Relaxed crystal structures

Mg4Pd5As4 (P-43m), relaxed in r2SCAN:
{"group": "P-43m", "cell": {"a": 6.114}, "sites": [["Pd", "1a", 0, 0, 0], ["Pd", "3c", 0, 0.5, 0.5], ["Pd", "1b", 0.5, 0.5, 0.5], ["Mg", "4e", 0.243, 0.243, 0.243], ["As", "4e", 0.7554, 0.7554, 0.7554]]}

LiPdGa (F-43m), relaxed in r2SCAN:
{"group": "F-43m", "cell": {"a": 5.88}, "sites": [["Pd", "4a", 0, 0, 0], ["Li", "4c", 0.25, 0.25, 0.25], ["Ga", "4d", 0.75, 0.75, 0.75]]}

LiPdAs (F-43m), relaxed in r2SCAN:
{"group": "F-43m", "cell": {"a": 5.836}, "sites": [["Pd", "4a", 0, 0, 0], ["Li", "4c", 0.25, 0.25, 0.25], ["As", "4d", 0.75, 0.75, 0.75]]}

Pd4In3Ga (Im-3m), relaxed in PBEsol:
{"group": "Im-3m", "cell": {"a": 6.416}, "sites": [["Ga", "2a", 0, 0, 0], ["In", "6b", 0, 0.5, 0.5], ["Pd", "8c", 0.25, 0.25, 0.25]]}

MgPdAs (I4/mmm), relaxed in r2SCAN:
{"group": "I4/mmm", "cell": {"a": 4.147, "c": 12.275}, "sites": [["Mg", "4e", 0, 0, 0.1507], ["Pd", "4c", 0, 0.5, 0], ["As", "4e", 0, 0, 0.3678]]}

Pd2GaAl2 (P-3m1), relaxed in PBEsol:
{"group": "P-3m1", "cell": {"a": 4.201, "c": 5.18}, "sites": [["Ga", "1a", 0, 0, 0], ["Al", "2d", "1/3", "2/3", 0.6449], ["Pd", "2d", "1/3", "2/3", 0.1593]]}

MgPd2Ga (Fm-3m), relaxed in PBEsol:
{"group": "Fm-3m", "cell": {"a": 6.172}, "sites": [["Ga", "4a", 0, 0, 0], ["Mg", "4b", 0.5, 0.5, 0.5], ["Pd", "8c", 0.25, 0.25, 0.25]]}

Mg3Pd4Ga (Im-3m), relaxed in PBEsol:
{"group": "Im-3m", "cell": {"a": 6.223}, "sites": [["Ga", "2a", 0, 0, 0], ["Mg", "6b", 0, 0.5, 0.5], ["Pd", "8c", 0.25, 0.25, 0.25]]}

Mg2Pd5Ga3 (R-3m), relaxed in PBEsol:
{"group": "R-3m", "cell": {"a": 4.349, "c": 26.825}, "sites": [["Ga", "3a", 0, 0, 0], ["Ga", "6c", 0, 0, 0.2027], ["Mg", "6c", 0, 0, 0.4001], ["Pd", "6c", 0, 0, 0.1054], ["Pd", "6c", 0, 0, 0.3009], ["Pd", "3b", 0, 0, 0.5]]}
